Relaxed crystal structures

Tl4TeSe3 (C2/c), relaxed in r2SCAN+rVV10:
{"group": "C2/c", "cell": {"a": 12.543, "b": 6.299, "c": 13.13, "beta": 108.04}, "sites": [["Tl", "8f", 0.0545, 0.2299, 0.476], ["Tl", "8f", 0.2381, 0.4305, 0.1493], ["Te", "4e", 0, 0.5543, 0.25], ["Se", "4e", 0, 0.9696, 0.25], ["Se", "8f", 0.2175, 0.455, 0.3802]]}

TlTeSe2 (P-1), relaxed in r2SCAN+rVV10:
{"group": "P-1", "cell": {"a": 4.792, "b": 6.725, "c": 8.113, "alpha": 70.09, "beta": 83.75, "gamma": 89.27}, "sites": [["Tl", "2i", 0.2451, 0.4509, 0.2812], ["Te", "2i", 0.3105, 0.0257, 0.7671], ["Se", "2i", 0.2562, 0.2464, 0.959], ["Se", "2i", 0.3023, 0.7741, 0.4737]]}
